Relaxed structures from a DFT study of a Ge dangling bond (backed by three Ge) near the interface of Al2O3 on Ge(001)

They can include metastable forms and reference structures, such as a clean host or a free molecule. Learned potentials proposed many of the starting structures, and made any amorphous part.

A reaction's end (Al52Ge96H5O90, charge +1), relaxed in r2SCAN:
243
Lattice="11.3521 0 0 0 11.3521 0 0.9681 0.4424 29.8057" pbc="T T T"
O 8.527 8.764 0.087
Ge 5.029 10.574 0.43
Ge 2.074 1.959 0.511
Ge 4.409 4.231 0.476
Ge 7.497 1.419 0.698
Ge 10.598 4.876 0.723
Ge 1.079 6.537 0.81
Ge 7.469 7.455 0.832
Ge 9.889 9.72 0.875
Ge 3.362 0.321 1.89
Ge 5.987 2.935 1.912
Ge 0.303 3.031 1.904
Ge 3.086 5.738 1.947
Ge 5.837 8.799 1.982
Ge 8.857 5.856 2.095
Ge 0.25 8.473 2.066
Ge 8.781 0.06 2.204
Ge 1.767 10.12 3.214
Ge 4.475 7.25 3.328
Ge 10.297 1.553 3.383
Ge 7.35 4.409 3.365
Ge 4.648 1.594 3.497
Ge 1.767 4.301 3.453
Ge 7.343 9.994 3.546
Ge 10.198 7.231 3.616
Ge 0.374 0.132 4.771
Ge 8.813 2.972 4.775
Ge 5.942 5.85 4.775
Ge 3.092 8.678 4.757
Ge 5.992 0.127 4.908
Ge 3.168 2.942 4.896
Ge 0.325 5.741 4.861
Ge 8.779 8.639 4.972
Ge 4.565 4.423 6.247
Ge 10.23 4.352 6.247
Ge 1.708 7.236 6.231
Ge 4.53 10.044 6.236
Ge 10.263 10.101 6.244
Ge 1.746 1.513 6.281
Ge 7.43 1.56 6.269
Ge 7.353 7.191 6.301
Ge 8.851 0.145 7.686
Ge 0.294 2.943 7.666
Ge 5.983 2.986 7.655
Ge 3.139 5.826 7.661
Ge 8.813 5.766 7.664
Ge 0.283 8.637 7.656
Ge 5.943 8.643 7.675
Ge 3.153 11.444 7.684
Ge 4.579 1.536 9.082
Ge 10.252 1.551 9.117
Ge 1.718 4.382 9.083
Ge 7.409 4.366 9.088
Ge 4.544 7.229 9.094
Ge 10.217 7.2 9.088
Ge 1.715 10.038 9.064
Ge 7.396 10.057 9.081
Ge 3.121 2.922 10.497
Ge 8.801 2.946 10.514
Ge 5.999 5.814 10.462
Ge 11.653 5.797 10.523
Ge 3.103 8.629 10.485
Ge 8.786 8.607 10.507
Ge 0.342 11.472 10.48
Ge 6.016 11.5 10.523
Ge 4.589 4.37 11.822
Ge 10.253 10.062 11.835
Ge 10.219 4.349 11.92
Ge 4.516 10.069 11.852
Ge 1.72 1.498 11.979
Ge 7.44 1.547 12.002
Ge 7.358 7.193 11.964
Ge 1.706 7.251 11.953
Ge 3.187 5.759 13.228
Ge 5.96 3.026 13.332
Ge 5.873 8.668 13.287
Ge 11.621 8.73 13.335
Ge 8.935 11.423 13.34
Ge 11.565 2.868 13.367
Ge 8.81 5.743 13.356
Ge 3.177 11.422 13.396
Ge 1.754 4.32 14.578
Ge 7.346 10.084 14.616
Ge 4.505 7.174 14.725
Ge 10.189 7.289 14.689
Ge 4.671 1.492 14.763
Ge 7.482 4.251 14.851
Ge 1.69 10.083 14.881
Ge 10.299 1.42 14.981
Ge 11.757 5.869 15.844
Ge 6.564 0.583 15.974
Ge 2.994 2.762 16.009
Ge 6.294 6.046 15.976
Ge 8.559 8.566 16.035
Ge 2.798 8.302 16.145
Ge 8.368 2.329 16.176
Ge 0.644 0.327 16.55
O 7.474 7.223 16.696
O 1.506 7.029 16.838
H 11.058 5.149 17.01
O 1.738 1.847 17.063
O 3.547 9.145 17.45
O 9.089 9.503 17.384
H 6.189 11.456 17.361
O 3.385 3.62 17.539
O 6.089 3.192 17.591
O 5.669 5.917 17.68
O 8.729 2.481 17.946
O 11.681 10.97 18.087
Al 4.946 4.333 18.195
O 6.437 9.152 18.19
Al 1.796 3.165 18.559
Al 1.01 6.736 18.619
Al 6.573 7.36 18.553
Al 4.742 9.159 18.673
O 1.74 5.097 18.838
H 4.958 1.402 18.899
Al 7.088 2.568 18.9
O 11.408 3.059 18.983
Al 8.38 9.333 19
O 1.293 8.31 19.203
O 10.762 6.179 19.345
O 5.794 1.301 19.36
O 8.126 7.555 19.385
Al 11.706 9.752 19.397
Al 9.877 2.198 19.546
O 5.023 7.685 19.587
O 4.462 4.695 19.812
O 10.072 9.124 19.839
O 4.439 10.435 19.88
O 8.157 1.754 20.136
O 6.936 3.856 20.108
Al 11.165 4.553 20.082
O 7.702 10.597 20.058
O 2.539 2.964 20.18
Al 9.786 7.398 20.35
Al 6.047 11.162 20.29
Al 2.762 4.875 20.352
O 10.291 0.675 20.574
O 9.724 3.703 20.653
O 1.367 10.684 20.689
O 2.977 6.518 21.102
Al 3.093 10.479 21.097
Al 5.672 4.44 21.207
Al 8.572 0.329 21.324
O 1.082 4.894 21.291
Al 4.519 7.499 21.292
Al 8.165 3.208 21.386
Al 11.641 0.425 21.665
O 5.648 6.149 21.695
O 11.173 7.315 21.732
O 8.768 6.973 21.828
Al 2.706 2.4 21.883
Al 1.403 6.542 21.948
O 3.447 0.659 22.009
O 3.524 8.994 21.993
O 6.226 11.507 22.003
O 4.52 3.355 22.068
O 6.262 8.528 22.12
O 0.963 1.898 22.306
Al 7.069 6.973 22.322
O 8.604 1.764 22.455
O 7.242 4.277 22.464
O 8.505 10.375 22.677
Al 4.884 0.6 23.092
Al 10.027 7.093 23.076
Al 6.771 9.875 23.145
O 11.273 10.888 23.159
O 2.549 3.252 23.506
O 1.734 6.653 23.604
Al 4.269 3.489 23.834
Al 3.845 9.071 23.768
O 5.098 10.379 23.884
O 7.385 6.471 23.998
Al 9.754 10.27 23.995
Al 0.865 2.692 24.052
Al 8.798 1.875 24.169
Al 7.105 4.602 24.185
O 9.995 8.463 24.177
O 4.815 1.853 24.311
O 10.371 5.786 24.253
O 10.26 2.886 24.383
O 4.439 7.599 24.366
O 5.283 4.791 24.555
O 2.573 10.011 24.638
Al 1.036 10.913 24.573
O 7.348 2.765 24.654
Al 12.116 5.914 24.748
O 7.143 9.154 24.857
O 9.003 11.634 24.961
O 1.3 1.235 25.053
O 0.837 4.223 25.192
Al 9.927 4.376 25.398
Al 4.899 6.364 25.449
Al 7.64 7.501 25.403
O 11.185 10.079 25.581
O 8.155 4.721 25.73
Al 10.716 8.26 25.953
Al 5.159 1.498 26.061
O 6.564 0.408 26.188
O 12.018 6.982 26.153
Al 6.421 10.006 26.302
O 3.717 0.576 26.439
Al 7.291 3.251 26.404
O 9.045 7.663 26.429
Al 3.245 10.142 26.369
O 6.331 6.914 26.488
O 2.767 3.09 26.63
O 3.775 5.882 26.725
Al 8.39 11.724 26.723
Al 2.121 1.438 26.755
O 5.609 3.017 26.846
Al 0.917 3.827 26.971
O 2.77 8.498 26.962
O 4.88 9.609 26.977
O 8.457 2.163 27.059
O 10.448 4.027 27.056
O 1.693 10.962 27.223
Al 2.153 6.821 27.276
O 7.924 9.996 27.332
Al 11.263 10.584 27.44
O 9.992 0.408 27.547
O 11.953 2.16 27.515
Al 3.504 4.323 27.587
O 10.721 8.919 27.668
Al 10.145 2.274 27.799
O 1.796 5.071 27.866
Al 8.985 8.696 27.961
Al 6.396 6.837 28.293
Al 3.881 8.613 28.444
O 6.26 5.193 28.878
O 8.001 7.479 28.906
H 5.548 10.532 28.884
O 2.641 1.354 28.978
O 2.544 7.328 28.976
Al 2.135 11.041 28.994
O 5.244 7.79 29.094
H 10.981 5.057 29.155
O 11.767 10.819 29.308
O 3.974 3.764 29.362
O 9.682 2.572 29.494
O 3.289 9.917 29.466
O 7.336 0.74 29.685

A reaction's end (Al52Ge96H5O90, charge +1), relaxed in r2SCAN:
243
Lattice="11.3521 0 0 0 11.3521 0 0.9681 0.4424 29.8057" pbc="T T T"
O 8.521 8.777 0.084
Ge 5.012 10.584 0.436
Ge 2.074 1.97 0.524
Ge 4.404 4.244 0.479
Ge 7.491 1.425 0.7
Ge 10.592 4.891 0.728
Ge 1.075 6.551 0.81
Ge 7.462 7.47 0.825
Ge 9.883 9.733 0.869
Ge 3.357 0.337 1.908
Ge 0.298 3.047 1.913
Ge 5.985 2.951 1.918
Ge 3.079 5.751 1.954
Ge 5.829 8.812 1.985
Ge 8.849 5.875 2.098
Ge 0.241 8.488 2.068
Ge 8.776 0.072 2.21
Ge 1.754 10.139 3.222
Ge 4.463 7.268 3.336
Ge 10.287 1.572 3.392
Ge 7.341 4.431 3.372
Ge 4.644 1.615 3.51
Ge 1.756 4.322 3.466
Ge 10.188 7.251 3.623
Ge 7.33 10.014 3.556
Ge 0.363 0.153 4.783
Ge 8.803 2.994 4.785
Ge 5.931 5.872 4.785
Ge 3.079 8.699 4.766
Ge 5.981 0.148 4.929
Ge 3.159 2.964 4.909
Ge 0.312 5.764 4.876
Ge 8.768 8.661 4.983
Ge 1.694 7.262 6.247
Ge 1.732 1.537 6.295
Ge 7.421 1.591 6.287
Ge 4.553 4.449 6.261
Ge 10.213 4.377 6.266
Ge 7.337 7.217 6.315
Ge 4.506 10.066 6.255
Ge 10.251 10.126 6.258
Ge 3.128 0.116 7.708
Ge 8.843 0.175 7.702
Ge 0.281 2.968 7.684
Ge 5.971 3.018 7.676
Ge 8.793 5.794 7.684
Ge 3.126 5.855 7.675
Ge 0.269 8.665 7.678
Ge 5.923 8.669 7.692
Ge 4.566 1.559 9.095
Ge 10.238 1.583 9.144
Ge 1.707 4.41 9.095
Ge 7.386 4.409 9.121
Ge 10.195 7.231 9.106
Ge 4.522 7.258 9.119
Ge 1.682 10.072 9.105
Ge 7.375 10.095 9.089
Ge 6.008 0.185 10.546
Ge 3.112 2.946 10.505
Ge 8.782 2.981 10.537
Ge 11.637 5.825 10.531
Ge 5.969 5.854 10.508
Ge 8.749 8.644 10.516
Ge 3.091 8.669 10.515
Ge 11.654 11.501 10.536
Ge 4.567 4.38 11.857
Ge 10.206 4.383 11.936
Ge 4.521 10.104 11.883
Ge 10.162 10.106 11.882
Ge 1.725 1.532 11.999
Ge 7.418 1.597 12.036
Ge 1.676 7.287 11.96
Ge 7.322 7.265 12.002
Ge 3.147 5.78 13.231
Ge 8.786 5.803 13.346
Ge 11.57 8.767 13.328
Ge 11.565 2.898 13.376
Ge 5.956 3.061 13.396
Ge 5.852 8.741 13.383
Ge 3.205 11.468 13.42
Ge 8.844 11.467 13.427
Ge 1.706 4.375 14.602
Ge 4.47 7.171 14.733
Ge 10.146 7.329 14.697
Ge 1.667 10.115 14.823
Ge 7.245 10.2 14.821
Ge 4.662 1.547 14.862
Ge 7.496 4.344 14.874
Ge 10.325 1.433 14.984
Ge 11.646 5.862 15.871
Ge 2.956 2.825 16.018
Ge 6.278 6.109 16.032
Ge 2.663 8.248 16.048
Ge 8.552 8.634 16.063
Ge 8.485 2.467 16.175
Ge 6.576 0.819 16.252
Ge 0.69 0.33 16.545
O 1.379 7.041 16.844
O 7.402 7.361 16.753
O 1.685 1.911 17.043
H 10.951 5.113 17.017
H 3.597 11.377 17.342
O 3.33 9.067 17.398
O 9.089 9.595 17.406
O 6.144 3.263 17.562
O 3.414 3.622 17.552
H 3.874 0.623 17.684
O 5.673 5.974 17.728
O 8.822 2.562 17.948
O 11.856 10.822 18.023
O 6.426 0.758 18.106
O 6.074 9.26 18.115
Al 4.979 4.347 18.217
Al 1.828 3.199 18.59
Al 6.566 7.512 18.563
Al 1.084 6.726 18.658
Al 4.375 8.993 18.717
Al 7.145 2.445 18.776
O 1.836 5.128 18.844
O 11.44 3.113 18.987
Al 8.788 9.357 19.1
Al 6.205 10.705 19.165
O 1.516 8.252 19.306
O 10.817 6.176 19.361
O 8.165 7.692 19.355
Al 11.959 9.739 19.432
Al 9.92 2.156 19.543
O 5.014 7.667 19.638
O 4.456 10.463 19.741
O 4.488 4.701 19.823
O 10.336 9.054 19.872
O 7.74 10.463 19.967
O 8.137 1.633 20.082
O 6.831 3.615 20.102
Al 11.155 4.528 20.115
O 2.562 2.983 20.206
O 10.456 0.691 20.397
Al 2.805 4.876 20.388
Al 9.914 7.359 20.413
O 9.686 3.676 20.621
O 1.505 10.707 20.7
Al 3.25 10.557 21.088
Al 5.685 4.396 21.203
O 3.05 6.483 21.206
Al 8.145 3.121 21.342
O 1.092 4.9 21.292
Al 4.595 7.495 21.385
Al 8.136 11.631 21.401
Al 11.658 0.433 21.61
O 5.722 6.106 21.67
O 8.815 6.945 21.801
O 11.216 7.28 21.785
Al 2.751 2.394 21.899
O 3.568 0.709 21.995
Al 1.456 6.517 21.999
O 3.59 9.03 21.965
O 4.524 3.364 22.083
O 6.254 8.46 22.132
O 6.412 11.509 22.062
O 1.011 1.872 22.318
Al 7.12 6.937 22.309
O 8.639 1.718 22.411
O 7.281 4.247 22.42
O 8.516 10.263 22.628
Al 5.029 0.628 23.042
Al 10.036 7.058 23.105
Al 6.758 9.856 23.11
O 11.289 10.87 23.113
O 2.567 3.251 23.527
O 1.763 6.626 23.656
Al 3.865 9.094 23.749
Al 4.287 3.484 23.848
Al 9.763 10.242 23.922
O 5.111 10.388 23.853
Al 0.887 2.67 24.047
O 7.457 6.448 23.979
Al 8.83 1.848 24.125
Al 7.14 4.578 24.15
O 10.011 8.444 24.175
O 4.855 1.852 24.297
O 10.387 5.755 24.264
O 4.45 7.596 24.322
O 10.283 2.861 24.361
O 5.318 4.794 24.538
Al 1.045 10.898 24.534
O 7.382 2.745 24.611
O 2.584 10.002 24.629
Al 12.124 5.888 24.778
O 7.135 9.129 24.84
O 9.02 11.6 24.909
O 1.307 1.213 25.05
O 0.837 4.196 25.208
Al 9.946 4.338 25.395
Al 4.899 6.362 25.425
Al 7.653 7.49 25.39
O 11.224 10.058 25.571
O 8.173 4.692 25.711
Al 10.727 8.258 25.95
Al 5.174 1.479 26.039
O 6.58 0.391 26.154
O 12.015 6.968 26.172
Al 6.424 9.991 26.276
O 3.727 0.571 26.429
Al 7.308 3.221 26.366
O 9.053 7.655 26.423
Al 3.249 10.137 26.358
O 6.335 6.903 26.469
O 2.773 3.079 26.642
Al 2.129 1.423 26.738
O 3.774 5.875 26.704
Al 8.408 11.699 26.675
O 5.633 2.995 26.821
O 8.474 2.135 27.024
Al 0.923 3.806 26.985
O 2.777 8.49 26.958
O 4.885 9.607 26.968
O 10.453 3.999 27.061
O 1.713 10.955 27.232
Al 2.156 6.817 27.276
O 7.928 9.987 27.311
Al 11.282 10.573 27.419
O 11.964 2.137 27.521
O 10.004 11.739 27.517
Al 3.501 4.324 27.587
O 10.725 8.915 27.666
Al 10.149 2.246 27.787
O 1.8 5.064 27.871
Al 8.989 8.694 27.947
Al 6.398 6.835 28.277
Al 3.885 8.615 28.438
O 6.255 5.197 28.879
O 8.002 7.484 28.901
H 5.54 10.545 28.885
O 2.651 1.35 29.005
O 2.549 7.323 28.976
Al 2.141 11.041 29.001
O 5.249 7.789 29.082
H 10.975 5.058 29.162
O 11.768 10.822 29.306
O 3.975 3.771 29.367
O 9.675 2.551 29.48
O 3.29 9.909 29.474
O 7.319 0.751 29.703

A reaction's end (Al52Ge96H5O90, charge +1), relaxed in r2SCAN:
243
Lattice="11.3521 0 0 0 11.3521 0 0.9681 0.4424 29.8057" pbc="T T T"
O 8.514 8.768 0.092
Ge 5.018 10.577 0.424
Ge 2.068 1.959 0.51
Ge 4.403 4.232 0.476
Ge 7.487 1.421 0.705
Ge 10.587 4.88 0.72
Ge 1.069 6.54 0.813
Ge 7.458 7.456 0.834
Ge 9.879 9.72 0.879
Ge 3.353 0.323 1.891
Ge 5.977 2.94 1.916
Ge 0.291 3.032 1.897
Ge 3.077 5.738 1.947
Ge 5.822 8.802 1.977
Ge 8.846 5.858 2.095
Ge 0.237 8.473 2.072
Ge 8.771 0.061 2.207
Ge 1.753 10.125 3.214
Ge 4.461 7.254 3.327
Ge 10.285 1.559 3.382
Ge 1.753 4.302 3.45
Ge 7.337 4.416 3.367
Ge 4.635 1.599 3.498
Ge 7.327 9.997 3.543
Ge 10.182 7.233 3.62
Ge 0.36 0.138 4.772
Ge 8.799 2.977 4.774
Ge 5.926 5.857 4.777
Ge 3.076 8.682 4.755
Ge 5.979 0.131 4.906
Ge 3.153 2.946 4.896
Ge 0.311 5.743 4.859
Ge 8.762 8.645 4.973
Ge 4.547 4.429 6.247
Ge 10.213 4.358 6.247
Ge 1.691 7.241 6.228
Ge 4.513 10.05 6.231
Ge 10.245 10.108 6.243
Ge 1.73 1.52 6.282
Ge 7.414 1.567 6.266
Ge 7.332 7.202 6.304
Ge 8.833 0.154 7.685
Ge 0.276 2.95 7.668
Ge 5.966 2.992 7.653
Ge 3.119 5.833 7.66
Ge 8.795 5.776 7.659
Ge 0.265 8.642 7.653
Ge 5.919 8.656 7.679
Ge 3.139 11.45 7.68
Ge 4.561 1.541 9.081
Ge 10.231 1.561 9.118
Ge 1.698 4.392 9.083
Ge 7.389 4.379 9.081
Ge 4.517 7.239 9.095
Ge 10.195 7.209 9.085
Ge 1.698 10.046 9.057
Ge 7.372 10.075 9.083
Ge 6 0.168 10.535
Ge 3.101 2.927 10.491
Ge 8.782 2.968 10.51
Ge 5.973 5.821 10.455
Ge 11.627 5.805 10.523
Ge 3.073 8.638 10.49
Ge 8.758 8.616 10.498
Ge 11.678 11.479 10.471
Ge 4.565 4.377 11.815
Ge 4.497 10.076 11.849
Ge 10.229 10.072 11.815
Ge 10.198 4.36 11.931
Ge 1.696 1.508 11.972
Ge 7.42 1.593 12.011
Ge 7.331 7.2 11.954
Ge 1.665 7.263 11.96
Ge 3.147 5.754 13.211
Ge 5.847 8.663 13.282
Ge 11.56 8.737 13.342
Ge 8.94 11.465 13.307
Ge 11.546 2.872 13.374
Ge 5.941 3.078 13.36
Ge 8.776 5.759 13.358
Ge 3.156 11.436 13.381
Ge 7.331 10.136 14.537
Ge 1.724 4.331 14.59
Ge 4.639 1.516 14.747
Ge 4.464 7.154 14.707
Ge 10.124 7.297 14.724
Ge 1.648 10.101 14.849
Ge 7.46 4.322 14.907
Ge 10.274 1.437 14.997
Ge 6.535 0.598 15.925
Ge 11.699 5.86 15.859
Ge 2.985 2.782 16.023
Ge 8.498 8.663 16.028
Ge 6.248 6.131 16.058
Ge 2.728 8.278 16.066
Ge 8.333 2.348 16.184
Ge 0.65 0.33 16.557
O 1.451 7.027 16.841
O 7.224 7.521 16.759
H 11.017 5.117 17.018
O 1.738 1.848 17.075
O 3.534 9.123 17.33
H 6.178 11.342 17.258
O 9.03 9.624 17.364
O 6.076 3.167 17.614
O 3.387 3.629 17.552
O 5.686 5.942 17.756
O 8.714 2.448 17.947
O 11.766 10.907 18.081
Al 4.964 4.334 18.224
Al 1.805 3.153 18.58
Al 1.066 6.734 18.64
Al 6.523 7.567 18.632
O 6.216 9.431 18.554
Al 4.46 9.139 18.747
H 5.055 1.187 18.809
Al 7.067 2.484 18.91
O 1.75 5.087 18.863
O 11.409 3.057 18.992
Al 8.662 9.383 19.054
O 5.914 1.068 19.221
O 1.475 8.289 19.233
O 10.801 6.191 19.351
O 8.15 7.669 19.361
Al 11.869 9.728 19.413
Al 9.875 2.199 19.566
O 4.909 7.662 19.593
O 4.445 4.682 19.83
O 10.256 9.056 19.817
O 4.264 10.454 19.883
Al 6.132 10.806 20.026
O 6.882 3.782 20.119
Al 11.173 4.546 20.089
O 7.907 10.579 20.056
O 8.176 1.761 20.15
O 2.528 2.951 20.207
Al 2.758 4.852 20.385
Al 9.842 7.369 20.379
O 10.294 0.701 20.602
O 9.71 3.727 20.651
O 1.364 10.681 20.742
Al 5.652 4.422 21.21
O 2.977 6.482 21.16
Al 3.078 10.494 21.175
Al 8.52 0.349 21.345
O 1.072 4.875 21.315
Al 4.5 7.481 21.334
Al 8.151 3.208 21.382
Al 11.624 0.431 21.691
O 5.645 6.132 21.687
O 8.778 6.957 21.811
O 11.181 7.289 21.765
O 6.233 11.356 21.82
Al 2.706 2.385 21.913
Al 1.407 6.509 21.994
O 3.519 8.982 22.03
O 3.442 0.669 22.052
O 4.519 3.337 22.075
O 6.274 8.487 22.077
O 0.962 1.897 22.338
Al 7.077 6.929 22.314
O 8.555 1.772 22.477
O 7.255 4.303 22.461
O 8.509 10.376 22.697
Al 4.971 0.59 22.982
Al 10.014 7.077 23.099
Al 6.779 9.849 23.09
O 11.273 10.884 23.181
O 2.565 3.236 23.539
O 1.742 6.632 23.645
Al 4.291 3.46 23.842
Al 3.874 9.087 23.788
O 5.139 10.39 23.842
O 7.414 6.465 23.994
Al 9.752 10.265 24.009
Al 0.872 2.685 24.075
Al 8.801 1.872 24.184
Al 7.117 4.598 24.19
O 9.995 8.456 24.186
O 4.878 1.816 24.256
O 10.367 5.775 24.273
O 10.26 2.88 24.395
O 4.466 7.601 24.359
O 5.292 4.785 24.551
O 2.589 10.013 24.649
Al 1.044 10.907 24.588
O 7.357 2.773 24.662
Al 12.109 5.902 24.778
O 7.146 9.138 24.839
O 9.016 11.634 24.975
O 1.294 1.227 25.077
O 0.831 4.212 25.213
Al 9.925 4.364 25.416
Al 4.9 6.356 25.446
Al 7.645 7.497 25.402
O 11.194 10.068 25.596
O 8.154 4.72 25.748
Al 5.172 1.477 26.021
Al 10.717 8.257 25.967
O 6.576 0.399 26.179
O 12.012 6.977 26.176
Al 6.43 9.997 26.279
O 3.721 0.58 26.428
Al 7.286 3.248 26.413
O 9.046 7.658 26.437
Al 3.251 10.145 26.378
O 6.334 6.906 26.483
O 2.757 3.088 26.642
O 3.774 5.878 26.722
Al 8.391 11.719 26.731
Al 2.126 1.433 26.771
O 5.597 3.001 26.821
Al 0.918 3.818 26.991
O 2.777 8.494 26.964
O 4.889 9.608 26.964
O 8.454 2.16 27.07
O 10.448 4.019 27.075
O 1.701 10.956 27.235
Al 2.155 6.818 27.284
O 7.924 9.988 27.327
Al 11.265 10.581 27.45
O 11.952 2.152 27.539
Al 3.506 4.319 27.588
O 9.991 11.755 27.562
O 10.719 8.916 27.682
Al 10.142 2.268 27.813
O 1.799 5.069 27.878
Al 8.982 8.693 27.966
Al 6.397 6.83 28.288
Al 3.883 8.608 28.446
O 6.251 5.185 28.871
O 7.998 7.473 28.909
H 5.55 10.537 28.873
O 2.649 1.346 28.978
O 2.542 7.33 28.981
Al 2.138 11.035 29.005
O 5.246 7.783 29.091
H 10.968 5.062 29.153
O 11.77 10.817 29.319
O 3.972 3.761 29.364
O 9.676 2.574 29.506
O 3.298 9.913 29.47
O 7.326 0.747 29.688
